Relaxed point defects in V2O5 (Pnma)

Each is one defect in a periodic cell, named by the atoms that it adds and removes. Nearby atoms may have rearranged, and its site needn't be the most stable one. Unless it was free, the lattice is the bulk crystal's, which may come from another functional.

One interstitial Zn atom (O60V24Zn, charge +2), loosely relaxed in HSE06:
85
Lattice="0 0 9.8471 9.8957 0 0 0 10.6649 0" pbc="T T T"
V 3.685 7.998 0.192
O 0.578 2.665 0.344
O 4.219 2.665 0.287
O 0.656 6.202 0.403
O 4.201 6.2 0.375
O 0.656 9.793 0.404
O 4.202 9.796 0.379
V 0.666 0.891 0.96
V 0.666 4.439 0.96
V 0.693 7.997 1.018
O 6.978 2.667 1.095
O 6.997 6.156 1.173
O 6.999 9.838 1.174
O 2.435 1.077 1.28
O 2.436 4.254 1.28
O 2.4 7.998 1.428
Zn 3.34 2.666 2.307
O 9.865 0.934 2.366
O 9.865 4.396 2.365
O 9.808 7.997 2.382
O 4.887 7.996 2.465
O 4.773 1.198 2.674
O 4.773 4.134 2.676
O 7.333 0.933 3.512
O 7.334 4.398 3.512
O 7.339 7.997 3.505
O 2.081 6.113 3.698
O 2.081 9.882 3.698
O 2.092 2.666 3.819
V 5.628 7.998 3.852
V 5.67 0.93 3.989
V 5.671 4.4 3.99
O 5.533 6.189 4.448
O 5.532 9.806 4.446
O 9.202 6.2 4.51
O 9.202 9.795 4.509
O 9.175 2.665 4.624
O 5.697 2.665 4.725
V 8.675 7.997 4.699
V 8.644 0.879 4.77
V 8.644 4.451 4.771
V 1.247 6.211 5.023
V 1.246 9.785 5.023
V 1.219 2.666 5.18
O 0.738 7.998 5.152
O 0.68 0.905 5.305
O 0.68 4.425 5.306
O 4.332 7.998 5.315
O 4.381 0.909 5.471
O 4.381 4.422 5.473
V 4.251 6.242 5.964
O 7.884 7.998 6.049
V 4.25 9.753 5.962
O 7.762 0.821 6.066
V 4.28 2.665 6.087
O 7.761 4.509 6.066
O 2.526 6.235 6.267
O 2.526 9.761 6.267
O 2.518 2.665 6.358
O 0.041 2.664 7.347
O 0.02 6.241 7.376
O 4.963 6.313 7.364
O 4.963 9.683 7.362
O 0.019 9.755 7.376
O 4.96 2.664 7.504
O 7.471 2.665 8.385
O 2.866 0.771 8.519
O 2.864 4.558 8.518
O 7.471 6.259 8.461
O 7.471 9.736 8.462
V 9.184 2.665 8.736
O 2.848 7.999 8.714
V 9.203 6.231 8.776
V 9.203 9.764 8.776
O 5.615 0.877 9.415
O 9.252 0.882 9.359
O 9.253 4.448 9.358
O 5.614 4.454 9.411
O 9.3 7.997 9.394
V 6.164 2.666 9.603
O 5.623 7.998 9.556
V 6.185 6.227 9.682
V 6.186 9.769 9.684
V 3.715 0.829 9.831
V 3.714 4.501 9.829

One interstitial Zn atom (O60V24Zn, charge +1, atomic moments summing to 1 μB), loosely relaxed in HSE06:
85
Lattice="0 0 9.8471 9.8957 0 0 0 10.6649 0" pbc="T T T"
V 3.671 7.998 0.184
O 0.594 2.665 0.349
O 4.188 2.665 0.297
O 0.645 6.206 0.421
O 4.183 6.201 0.353
O 0.645 9.789 0.421
O 4.184 9.795 0.354
V 0.671 0.894 0.969
O 6.94 2.666 1.046
V 0.671 4.437 0.969
V 0.688 7.998 1.034
O 6.968 6.155 1.153
O 6.969 9.841 1.153
O 2.435 1.056 1.288
O 2.435 4.275 1.288
O 2.4 7.998 1.429
Zn 3.42 2.666 2.318
O 9.861 0.938 2.368
O 9.861 4.392 2.368
O 4.896 7.998 2.427
O 9.818 7.998 2.404
O 4.824 1.17 2.637
O 4.825 4.161 2.637
O 7.34 7.998 3.496
O 7.355 0.917 3.562
O 7.355 4.413 3.562
O 2.055 6.144 3.69
O 2.056 9.851 3.689
O 2.153 2.665 3.757
V 5.627 7.998 3.825
V 5.684 0.924 3.986
V 5.684 4.407 3.986
O 5.544 6.204 4.427
O 5.543 9.792 4.427
O 9.172 6.218 4.501
O 9.172 9.777 4.501
O 9.184 2.665 4.614
O 5.679 2.665 4.692
V 8.651 7.997 4.726
V 8.683 0.872 4.819
V 8.683 4.458 4.819
V 1.233 6.217 5.028
V 1.234 9.778 5.028
V 1.222 2.665 5.094
O 0.687 7.998 5.202
O 0.679 0.832 5.339
O 0.679 4.498 5.339
O 4.328 7.998 5.271
O 4.412 0.878 5.462
O 4.411 4.452 5.462
V 4.254 6.247 5.948
V 4.254 9.748 5.948
O 7.826 0.828 6.132
V 4.283 2.665 6.11
O 7.826 4.501 6.132
O 7.834 7.998 6.065
O 2.538 6.27 6.26
O 2.538 9.725 6.26
O 2.612 2.665 6.354
O 0.074 2.665 7.37
O 0.028 6.267 7.414
O 4.97 6.337 7.352
O 0.028 9.727 7.415
O 4.97 9.658 7.352
O 4.969 2.666 7.545
O 7.484 2.665 8.363
O 2.818 0.777 8.526
O 2.817 4.553 8.526
O 7.465 6.254 8.453
O 7.465 9.741 8.452
V 9.193 2.665 8.742
O 2.817 7.998 8.716
V 9.191 6.235 8.801
V 9.191 9.76 8.801
O 5.589 0.874 9.389
O 9.249 0.884 9.37
O 9.25 4.446 9.369
O 5.588 4.457 9.389
O 9.263 7.997 9.438
V 6.141 2.666 9.541
O 5.607 7.998 9.536
V 6.162 6.225 9.657
V 6.163 9.771 9.657
V 3.692 0.83 9.822
V 3.692 4.5 9.821

One interstitial C atom (CO60V24, charge +2), loosely relaxed in r2SCAN+rVV10:
85
Lattice="0 0 9.8471 9.8957 0 0 0 10.6649 0" pbc="T T T"
V 3.66 0.895 0.333
O 4.346 2.634 0.336
O 4.339 9.814 0.319
O 0.697 2.662 0.419
V 3.747 4.445 0.369
V 3.75 7.996 0.352
O 0.698 9.788 0.413
O 0.7 6.227 0.478
O 4.357 6.214 0.514
C 6.72 0.883 0.583
O 7.023 2.069 0.896
O 7.052 10.399 0.943
V 0.663 0.892 1.035
V 0.701 4.449 1.083
V 0.703 8.004 1.083
O 7.179 6.229 1.314
O 2.382 0.892 1.533
O 2.423 4.394 1.538
O 2.425 8.049 1.53
O 4.86 0.904 2.442
O 9.752 0.89 2.406
O 4.886 4.391 2.435
O 4.885 8.03 2.417
O 9.803 4.422 2.464
O 9.806 8.027 2.466
O 7.314 0.888 3.541
O 7.341 4.364 3.456
O 7.333 8.075 3.462
O 2.054 2.652 3.762
V 5.637 4.44 3.85
O 2.108 6.217 3.775
V 5.625 7.989 3.837
O 2.069 9.797 3.768
V 5.601 0.89 3.869
O 5.55 6.214 4.443
O 5.51 2.657 4.498
O 9.147 6.223 4.522
O 5.475 9.778 4.462
O 9.158 2.657 4.572
O 9.156 9.788 4.562
V 8.617 4.457 4.74
V 8.615 7.988 4.739
V 8.612 0.891 4.811
V 1.182 2.673 5.092
V 1.235 6.22 5.108
V 1.173 9.774 5.084
O 0.666 0.888 5.339
O 0.662 4.449 5.297
O 0.665 7.998 5.291
O 4.349 4.423 5.397
O 4.322 7.996 5.365
O 4.368 0.891 5.458
V 4.253 2.675 5.998
O 7.707 4.47 6.049
V 4.25 6.215 6.003
V 4.219 9.743 5.958
O 7.719 7.981 6.056
O 7.748 0.887 6.151
O 2.582 2.672 6.32
O 2.56 9.775 6.327
O 2.523 6.213 6.362
O 0.19 2.713 7.337
O 0.168 9.726 7.345
O 0.053 6.225 7.368
O 4.992 6.228 7.417
O 5.05 2.698 7.517
O 5.035 9.689 7.47
O 7.577 2.812 8.342
O 7.554 9.67 8.346
O 7.517 6.225 8.531
O 2.831 0.902 8.813
V 9.355 2.686 8.755
O 2.937 4.489 8.842
V 9.274 6.223 8.815
O 2.933 7.943 8.83
V 9.336 9.762 8.763
V 6.016 2.832 9.024
V 5.97 9.621 8.969
O 9.283 0.892 9.302
O 5.826 0.877 9.351
O 9.322 4.448 9.421
O 9.312 8.004 9.426
O 5.809 4.454 9.578
O 5.78 7.992 9.578
V 6.307 6.241 9.831

One interstitial C atom (CO60V24, charge +4), loosely relaxed in r2SCAN+rVV10:
85
Lattice="0 0 9.8471 9.8957 0 0 0 10.6649 0" pbc="T T T"
V 3.646 0.889 0.334
O 4.332 2.649 0.308
O 4.327 9.795 0.307
O 0.693 2.659 0.426
V 3.718 4.46 0.403
V 3.716 7.984 0.401
O 0.697 9.782 0.424
C 6.654 0.889 0.548
O 0.674 6.221 0.47
O 4.396 6.222 0.497
O 6.991 2.055 0.876
O 6.986 10.382 0.871
V 0.685 0.887 1.061
V 0.693 4.446 1.09
V 0.695 7.994 1.089
O 7.234 6.224 1.253
O 2.398 0.89 1.567
O 2.408 4.418 1.578
O 2.409 8.025 1.58
O 4.871 0.891 2.423
O 9.768 0.887 2.426
O 4.897 4.403 2.41
O 4.897 8.038 2.41
O 9.784 4.427 2.46
O 9.783 8.017 2.458
O 7.322 0.888 3.509
O 7.333 4.397 3.467
O 7.333 8.049 3.467
O 2.055 2.659 3.747
O 2.055 9.788 3.747
V 5.627 4.449 3.837
O 2.118 6.22 3.786
V 5.627 7.996 3.837
V 5.613 0.891 3.85
O 5.51 6.222 4.448
O 5.484 2.662 4.471
O 9.173 6.222 4.541
O 5.48 9.783 4.469
O 9.168 2.661 4.562
O 9.17 9.782 4.561
V 8.618 4.458 4.745
V 8.619 7.985 4.744
V 8.616 0.889 4.784
V 1.181 2.672 5.072
V 1.244 6.222 5.113
V 1.181 9.774 5.072
O 0.673 0.89 5.323
O 0.684 4.44 5.302
O 0.685 8.004 5.3
O 4.335 4.419 5.402
O 4.337 8.026 5.405
O 4.388 0.891 5.46
V 4.251 2.689 5.984
V 4.25 6.222 6.013
V 4.251 9.756 5.985
O 7.743 0.888 6.118
O 7.727 4.46 6.065
O 7.727 7.983 6.063
O 2.595 2.648 6.319
O 2.596 9.797 6.32
O 2.539 6.222 6.383
O 0.199 2.695 7.371
O 0.087 6.219 7.368
O 5.008 6.221 7.418
O 0.2 9.747 7.368
O 5.058 2.721 7.499
O 5.061 9.73 7.498
O 7.561 2.775 8.346
O 7.562 9.663 8.344
O 7.523 6.224 8.478
O 2.764 0.893 8.85
V 9.352 2.679 8.774
V 9.284 6.219 8.796
V 9.355 9.76 8.773
O 2.893 4.521 8.885
O 2.887 7.919 8.887
V 5.998 2.847 9.019
V 6.001 9.599 9.02
O 5.754 0.89 9.336
O 9.29 0.887 9.323
O 9.316 4.433 9.396
O 9.32 8.009 9.394
O 5.814 4.445 9.564
O 5.808 8 9.563
V 6.339 6.223 9.789

One interstitial C atom (CO60V24, atomic moments summing to 3.8 μB), loosely relaxed in r2SCAN+rVV10:
85
Lattice="0 0 9.8471 9.8957 0 0 0 10.6649 0" pbc="T T T"
V 3.548 0.881 0.087
O 4.128 2.631 0.319
V 3.704 4.451 0.283
V 3.704 7.979 0.282
O 4.128 9.8 0.318
O 0.668 6.221 0.43
O 0.687 2.668 0.461
O 4.312 6.217 0.488
O 0.695 9.772 0.455
V 0.727 0.886 1.073
O 6.743 2.024 1.096
V 0.693 4.458 1.066
V 0.693 7.983 1.064
O 6.732 10.405 1.096
O 7.13 6.221 1.231
O 2.431 0.891 1.507
O 2.408 4.462 1.513
O 2.408 7.975 1.512
C 6.545 0.885 1.806
O 5.269 0.891 2.455
O 9.853 0.892 2.515
O 4.878 4.362 2.47
O 9.806 4.479 2.459
O 9.804 7.967 2.456
O 4.875 8.072 2.467
O 7.361 0.875 2.97
O 7.346 4.428 3.485
O 7.342 8.028 3.491
O 2.145 2.676 3.817
O 2.143 6.225 3.817
O 2.157 9.773 3.825
V 5.629 4.447 3.882
V 5.623 7.993 3.881
V 5.847 0.89 4.192
V 8.841 0.896 4.312
O 9.238 2.711 4.418
O 9.249 9.742 4.423
O 5.564 6.221 4.481
O 5.609 2.712 4.583
O 9.186 6.228 4.552
O 5.578 9.738 4.563
V 8.662 4.449 4.725
V 8.663 8.004 4.726
V 1.265 2.691 5.147
V 1.249 6.228 5.14
V 1.263 9.763 5.147
O 0.625 0.893 5.235
O 7.434 0.896 5.301
O 0.71 4.451 5.338
O 0.713 7.998 5.344
O 4.285 4.454 5.371
O 4.283 7.984 5.374
O 4.531 0.891 5.631
V 4.245 6.218 6.01
V 4.322 2.72 6.087
O 7.805 4.383 6.07
O 7.808 8.07 6.072
V 4.312 9.717 6.088
O 2.603 2.638 6.385
O 2.528 6.219 6.407
O 2.602 9.803 6.396
O 0.108 2.632 7.329
O 0.101 9.815 7.325
O 0.018 6.22 7.366
O 4.999 6.218 7.422
O 5.07 2.889 7.535
O 5.073 9.557 7.532
O 7.529 2.641 8.498
O 7.462 6.216 8.476
O 7.531 9.8 8.499
O 2.491 0.884 8.734
V 9.308 2.658 8.776
O 2.848 4.539 8.785
V 9.209 6.221 8.802
O 2.849 7.893 8.783
V 9.309 9.788 8.775
O 5.356 0.89 9.059
V 6.019 2.608 9.344
V 6.018 9.831 9.342
O 9.285 4.445 9.417
O 9.285 7.997 9.413
O 9.311 0.89 9.467
O 5.707 4.4 9.622
O 5.706 8.034 9.616
V 6.222 6.22 9.768

One interstitial C atom (CO60V24, charge -1, atomic moments summing to 4.8 μB), loosely relaxed in r2SCAN+rVV10:
85
Lattice="0 0 9.8471 9.8957 0 0 0 10.6649 0" pbc="T T T"
V 3.539 0.887 0.064
O 4.128 2.645 0.318
V 3.708 4.455 0.275
V 3.707 7.982 0.273
O 4.124 9.794 0.314
O 0.668 6.219 0.427
O 0.689 2.675 0.457
O 4.311 6.219 0.508
O 0.692 9.765 0.456
V 0.716 0.886 1.077
O 6.738 2.025 1.1
V 0.692 4.453 1.066
V 0.692 7.987 1.065
O 6.732 10.406 1.103
O 7.123 6.222 1.252
O 2.429 0.891 1.483
O 2.408 4.464 1.503
O 2.408 7.976 1.503
C 6.542 0.885 1.814
O 5.269 0.889 2.459
O 9.852 0.887 2.53
O 4.884 4.357 2.473
O 9.811 4.476 2.465
O 9.81 7.967 2.463
O 4.883 8.079 2.47
O 7.362 0.881 2.976
O 7.352 4.423 3.486
O 7.351 8.029 3.488
O 2.149 2.671 3.813
O 2.142 6.223 3.811
O 2.156 9.774 3.818
V 5.632 4.444 3.888
V 5.63 7.997 3.886
V 5.838 0.89 4.199
V 8.847 0.892 4.312
O 9.226 2.707 4.428
O 9.237 9.74 4.425
O 5.577 6.221 4.476
O 9.18 6.226 4.543
O 5.623 2.72 4.585
O 5.607 9.725 4.575
V 8.666 4.447 4.727
V 8.668 8.003 4.726
V 1.272 2.687 5.148
V 1.247 6.225 5.135
V 1.272 9.764 5.149
O 0.621 0.891 5.248
O 7.434 0.889 5.299
O 0.7 4.463 5.339
O 0.703 7.987 5.339
O 4.281 4.466 5.356
O 4.282 7.976 5.358
O 4.526 0.889 5.625
V 4.241 6.219 5.998
V 4.332 2.723 6.093
O 7.806 4.391 6.072
O 7.81 8.059 6.072
V 4.329 9.718 6.091
O 2.605 2.654 6.377
O 2.523 6.221 6.402
O 2.605 9.793 6.383
O 0.102 2.643 7.327
O 0.101 9.801 7.326
O 0.008 6.221 7.371
O 4.997 6.22 7.409
O 5.081 2.899 7.544
O 5.085 9.543 7.539
O 7.536 2.644 8.497
O 7.458 6.221 8.492
O 7.536 9.8 8.498
O 2.474 0.89 8.715
V 9.302 2.656 8.776
O 2.854 4.552 8.774
V 9.206 6.221 8.812
O 2.85 7.884 8.775
V 9.304 9.788 8.776
O 5.349 0.885 9.057
V 6.01 2.608 9.349
V 6.011 9.831 9.348
O 9.278 4.449 9.423
O 9.281 7.993 9.42
O 9.309 0.889 9.465
O 5.709 4.415 9.622
O 5.705 8.023 9.618
V 6.215 6.221 9.785

One interstitial C atom (CO60V24, charge +1, atomic moments summing to 1 μB), loosely relaxed in r2SCAN+rVV10:
85
Lattice="0 0 9.8471 9.8957 0 0 0 10.6649 0" pbc="T T T"
V 3.55 0.887 0.089
O 4.133 2.63 0.321
V 3.701 4.457 0.289
V 3.703 7.982 0.284
O 4.129 9.81 0.316
O 0.66 6.221 0.437
O 0.684 2.665 0.464
O 4.311 6.219 0.485
O 0.684 9.781 0.461
V 0.728 0.888 1.071
O 6.749 2.03 1.093
V 0.693 4.461 1.069
V 0.691 7.983 1.065
O 6.742 10.408 1.096
O 7.133 6.219 1.224
O 2.426 0.888 1.513
O 2.407 4.464 1.52
O 2.405 7.982 1.515
C 6.554 0.89 1.799
O 5.284 0.894 2.459
O 9.842 0.889 2.513
O 4.878 4.361 2.471
O 9.804 4.477 2.461
O 9.803 7.97 2.458
O 4.876 8.076 2.47
O 7.367 0.885 2.967
O 7.345 4.421 3.482
O 7.342 8.028 3.488
O 2.139 2.677 3.822
O 2.141 6.223 3.833
O 2.147 9.768 3.83
V 5.629 4.445 3.882
V 5.625 7.993 3.881
V 5.849 0.886 4.186
V 8.854 0.891 4.293
O 9.247 2.706 4.425
O 9.257 9.739 4.428
O 5.552 6.22 4.479
O 5.6 2.71 4.588
O 9.195 6.224 4.56
O 5.579 9.734 4.575
V 8.657 4.45 4.719
V 8.658 7.998 4.72
V 1.259 2.697 5.148
O 0.628 0.892 5.24
V 1.256 6.224 5.158
V 1.258 9.75 5.151
O 7.445 0.888 5.274
O 0.715 4.442 5.332
O 0.719 8.002 5.336
O 4.292 4.447 5.385
O 4.289 7.99 5.387
O 4.522 0.89 5.623
V 4.246 6.218 6.018
V 4.312 2.72 6.081
O 7.806 4.38 6.066
O 7.81 8.066 6.069
V 4.307 9.717 6.083
O 2.599 2.61 6.391
O 2.529 6.217 6.422
O 2.598 9.834 6.4
O 0.103 2.628 7.326
O 0.102 9.818 7.319
O 0.021 6.22 7.359
O 5.005 6.217 7.423
O 5.062 2.879 7.523
O 5.063 9.564 7.521
O 7.522 2.635 8.497
O 7.465 6.219 8.473
O 7.523 9.814 8.499
O 2.49 0.891 8.741
V 9.311 2.659 8.776
O 2.849 4.536 8.788
V 9.212 6.225 8.797
O 2.849 7.899 8.785
V 9.31 9.787 8.77
O 5.356 0.891 9.056
V 6.023 2.609 9.344
V 6.023 9.826 9.348
O 9.292 4.442 9.411
O 9.288 8 9.408
O 9.317 0.893 9.461
O 5.7 4.395 9.616
O 5.703 8.037 9.609
V 6.223 6.219 9.763

One interstitial C atom (CO60V24, charge +3, atomic moments summing to 1 μB), loosely relaxed in r2SCAN+rVV10:
85
Lattice="0 0 9.8471 9.8957 0 0 0 10.6649 0" pbc="T T T"
V 3.655 0.887 0.331
O 4.342 2.638 0.33
O 4.327 9.809 0.316
O 0.69 2.664 0.419
V 3.728 4.443 0.398
V 3.74 7.987 0.368
O 0.674 9.792 0.414
O 0.682 6.225 0.481
O 4.366 6.203 0.521
C 6.711 0.888 0.575
O 7.011 2.074 0.883
O 7.036 10.403 0.925
V 0.66 0.89 1.043
V 0.69 4.452 1.091
V 0.694 8.005 1.086
O 7.205 6.231 1.284
O 2.376 0.89 1.536
O 2.412 8.051 1.544
O 2.404 4.393 1.567
O 4.847 0.901 2.447
O 9.747 0.893 2.412
O 4.881 4.386 2.432
O 4.875 8.033 2.423
O 9.783 4.419 2.466
O 9.791 8.027 2.464
O 7.336 4.368 3.449
O 7.31 0.892 3.526
O 7.328 8.068 3.454
O 2.054 2.651 3.77
V 5.634 4.437 3.846
O 2.115 6.217 3.782
V 5.621 7.99 3.839
O 2.059 9.793 3.77
V 5.598 0.888 3.869
O 5.538 6.21 4.447
O 5.505 2.658 4.499
O 9.165 6.22 4.523
O 5.475 9.779 4.469
O 9.171 2.659 4.568
O 9.168 9.785 4.562
V 8.619 4.457 4.726
V 8.617 7.984 4.722
V 8.613 0.89 4.785
V 1.186 2.67 5.1
V 1.243 6.22 5.113
V 1.18 9.771 5.094
O 0.67 0.89 5.331
O 0.675 4.442 5.295
O 0.676 7.997 5.29
O 4.347 4.414 5.408
O 4.321 7.994 5.379
O 4.372 0.901 5.467
V 4.26 2.68 6.008
O 7.721 4.466 6.043
V 4.253 6.216 6.007
O 7.727 7.974 6.044
V 4.23 9.741 5.97
O 7.75 0.894 6.127
O 2.597 2.666 6.34
O 2.573 9.778 6.34
O 2.532 6.206 6.375
O 0.21 2.713 7.348
O 0.188 9.727 7.344
O 0.062 6.226 7.369
O 5.005 6.224 7.414
O 5.071 2.712 7.517
O 5.047 9.673 7.461
O 7.575 2.818 8.335
O 7.573 9.678 8.312
O 7.517 6.227 8.502
V 9.332 9.763 8.748
O 2.819 0.904 8.814
V 9.367 2.688 8.759
V 9.272 6.23 8.807
O 2.919 7.922 8.849
O 2.919 4.494 8.87
V 6.026 2.846 9.039
V 5.991 9.625 8.977
O 9.29 0.904 9.289
O 5.816 0.89 9.351
O 9.323 4.446 9.41
O 9.318 8.002 9.412
O 5.801 4.455 9.572
O 5.761 7.986 9.597
V 6.319 6.261 9.811

One interstitial C atom (CO60V24, charge +4), loosely relaxed in HSE06:
85
Lattice="0 0 9.8471 9.8957 0 0 0 10.6649 0" pbc="T T T"
V 3.644 0.889 0.271
O 4.322 2.644 0.29
O 4.322 9.801 0.293
O 0.682 2.66 0.417
V 3.727 4.456 0.369
V 3.728 7.99 0.369
O 0.687 9.783 0.413
C 6.612 0.89 0.523
O 0.658 6.221 0.463
O 4.397 6.222 0.49
O 6.933 2.047 0.864
O 6.934 10.396 0.862
V 0.677 0.889 1.031
V 0.696 4.449 1.066
V 0.699 7.994 1.063
O 7.178 6.221 1.27
O 2.394 0.889 1.482
O 2.411 4.419 1.519
O 2.412 8.024 1.521
O 9.777 0.886 2.379
O 4.918 4.402 2.45
O 9.795 4.43 2.414
O 9.796 8.017 2.41
O 4.871 0.887 2.488
O 4.919 8.04 2.452
O 7.33 4.405 3.545
O 7.331 8.037 3.547
O 7.32 0.887 3.576
O 1.978 2.654 3.708
O 1.983 9.797 3.708
O 2.057 6.22 3.753
V 5.616 0.889 3.884
V 5.626 4.449 3.862
V 5.627 7.994 3.864
O 5.47 2.662 4.484
O 5.484 6.221 4.45
O 5.47 9.781 4.487
O 9.167 2.66 4.589
O 9.176 6.223 4.575
O 9.17 9.786 4.586
V 8.624 0.889 4.819
V 8.632 4.459 4.788
V 8.634 7.987 4.787
V 1.167 2.671 5.041
V 1.169 9.777 5.04
V 1.234 6.223 5.083
O 0.685 0.891 5.319
O 0.693 4.435 5.288
O 0.696 8.011 5.285
O 4.361 4.413 5.418
O 4.362 8.029 5.422
O 4.424 0.889 5.49
V 4.266 2.688 5.987
V 4.247 6.221 5.998
V 4.268 9.755 5.989
O 7.801 4.463 6.116
O 7.806 7.987 6.117
O 7.813 0.886 6.162
O 2.623 2.65 6.256
O 2.539 6.22 6.322
O 2.625 9.797 6.257
O 0.204 2.696 7.432
O 0.074 6.217 7.419
O 4.985 6.218 7.388
O 0.207 9.748 7.428
O 5.054 2.73 7.501
O 5.056 9.714 7.502
O 7.54 2.783 8.374
O 7.543 9.654 8.374
O 7.514 6.222 8.523
O 2.816 0.887 8.782
V 9.344 2.682 8.801
V 9.269 6.22 8.821
V 9.349 9.761 8.798
O 2.945 4.53 8.857
O 2.945 7.918 8.858
V 5.989 2.854 9.011
V 5.993 9.59 9.012
O 5.756 0.889 9.3
O 9.283 0.888 9.332
O 9.315 4.431 9.402
O 9.321 8.012 9.397
O 5.804 4.441 9.555
O 5.803 8.004 9.557
V 6.322 6.222 9.81

One interstitial C atom (CO60V24, charge +3, atomic moments summing to 0.9 μB), loosely relaxed in HSE06:
85
Lattice="0 0 9.8471 9.8957 0 0 0 10.6649 0" pbc="T T T"
V 3.647 0.884 0.267
O 4.334 2.636 0.302
V 3.743 7.977 0.306
O 4.312 9.817 0.282
O 0.683 2.672 0.414
V 3.711 4.434 0.362
O 0.652 9.799 0.42
O 0.646 6.228 0.472
O 4.342 6.183 0.509
C 6.669 0.919 0.561
O 6.962 2.104 0.871
O 7.017 10.455 0.933
V 0.667 0.894 1.025
V 0.686 4.462 1.069
V 0.703 8.011 1.058
O 7.131 6.244 1.29
O 2.387 0.892 1.469
O 2.397 4.396 1.519
O 2.416 8.044 1.475
O 9.776 0.9 2.379
O 9.79 4.429 2.422
O 9.815 8.03 2.418
O 4.873 0.895 2.508
O 4.908 4.364 2.467
O 4.897 8.024 2.465
O 7.337 4.375 3.528
O 7.33 8.042 3.537
O 7.323 0.888 3.592
O 1.996 2.649 3.729
O 2.061 6.216 3.745
O 2.001 9.801 3.733
V 5.615 0.875 3.906
V 5.634 4.426 3.869
V 5.62 7.98 3.865
O 5.509 6.197 4.447
O 5.502 2.649 4.516
O 5.48 9.766 4.489
O 9.178 2.657 4.592
O 9.172 6.219 4.554
O 9.177 9.788 4.599
V 8.632 0.889 4.825
V 8.635 4.456 4.77
V 8.633 7.988 4.771
V 1.18 2.668 5.06
V 1.233 6.221 5.075
V 1.19 9.773 5.068
O 0.693 0.893 5.328
O 0.69 4.436 5.281
O 0.694 8.002 5.274
O 4.363 4.396 5.412
O 4.33 7.987 5.374
O 4.414 0.888 5.493
V 4.276 2.664 6.006
V 4.242 6.205 5.98
V 4.266 9.724 5.991
O 7.794 4.468 6.094
O 7.802 7.974 6.099
O 7.821 0.904 6.169
O 2.626 2.654 6.275
O 2.527 6.195 6.314
O 2.605 9.771 6.285
O 0.209 2.721 7.42
O 0.038 6.221 7.416
O 4.976 6.211 7.37
O 5.053 9.621 7.431
O 0.21 9.741 7.409
O 5.059 2.708 7.513
O 7.586 9.732 8.316
O 7.549 2.824 8.371
O 7.501 6.222 8.542
O 2.837 0.901 8.766
V 9.352 2.692 8.794
O 2.93 4.494 8.847
V 9.243 6.232 8.824
O 2.951 7.904 8.802
V 9.32 9.767 8.764
V 6.008 2.872 9.034
V 6.029 9.649 9.055
O 5.805 0.902 9.33
O 9.301 0.914 9.314
O 9.314 4.438 9.412
O 9.322 8.017 9.394
O 5.781 4.455 9.54
O 5.699 7.967 9.602
V 6.278 6.279 9.825

One interstitial C atom (CO60V24, charge +1, atomic moments summing to 1 μB), loosely relaxed in HSE06:
85
Lattice="0 0 9.8471 9.8957 0 0 0 10.6649 0" pbc="T T T"
V 3.538 0.89 0.051
V 3.668 4.451 0.248
V 3.667 7.995 0.248
O 4.085 2.63 0.333
O 4.085 9.815 0.335
O 0.606 6.224 0.427
O 0.586 2.671 0.523
O 4.27 6.223 0.46
O 0.585 9.778 0.519
V 0.694 0.891 1.098
O 6.818 2.011 1.099
V 0.663 4.459 1.065
V 0.661 7.992 1.061
O 6.819 10.427 1.097
O 7.013 6.222 1.263
O 2.374 0.889 1.46
O 2.376 4.478 1.466
O 2.375 7.974 1.465
C 6.617 0.886 1.785
O 9.803 4.517 2.446
O 9.799 7.937 2.441
O 5.341 0.887 2.489
O 9.859 0.886 2.54
O 4.901 4.361 2.508
O 4.901 8.068 2.507
O 7.381 0.883 2.987
O 7.351 4.427 3.525
O 7.349 8.015 3.53
O 2.135 2.692 3.818
O 2.146 6.22 3.816
O 2.138 9.748 3.823
V 5.65 4.443 3.889
V 5.647 7.995 3.89
V 5.913 0.887 4.172
V 8.897 0.885 4.346
O 9.312 2.739 4.435
O 9.314 9.697 4.437
O 5.572 2.642 4.542
O 5.538 6.219 4.452
O 5.564 9.797 4.538
O 9.249 6.22 4.572
V 8.706 4.446 4.726
V 8.705 7.991 4.729
V 1.267 2.7 5.123
V 1.288 6.22 5.128
V 1.268 9.74 5.126
O 0.669 0.887 5.253
O 7.435 0.883 5.26
O 4.352 4.429 5.382
O 0.767 4.45 5.352
O 0.77 7.989 5.357
O 4.35 8.01 5.385
O 4.529 0.888 5.595
V 4.267 6.219 5.984
V 4.304 2.699 6.068
O 7.881 4.393 6.06
O 7.884 8.042 6.065
V 4.302 9.742 6.068
O 2.613 2.616 6.371
O 2.57 6.215 6.383
O 2.613 9.831 6.375
O 0.078 2.642 7.405
O 5.024 6.217 7.363
O 9.882 6.217 7.413
O 0.078 9.814 7.399
O 5.057 2.855 7.473
O 5.059 9.59 7.471
O 7.543 2.593 8.459
O 7.434 6.22 8.543
O 7.546 9.861 8.453
O 2.525 0.889 8.697
V 9.23 2.656 8.802
O 2.848 4.536 8.759
V 9.185 6.223 8.823
O 2.848 7.911 8.758
V 9.229 9.793 8.797
O 5.343 0.888 9.092
O 9.355 0.892 9.434
V 5.979 2.62 9.394
O 9.278 4.44 9.41
O 9.28 8.007 9.402
V 5.977 9.822 9.389
O 5.65 4.395 9.631
O 5.651 8.05 9.628
V 6.172 6.22 9.789
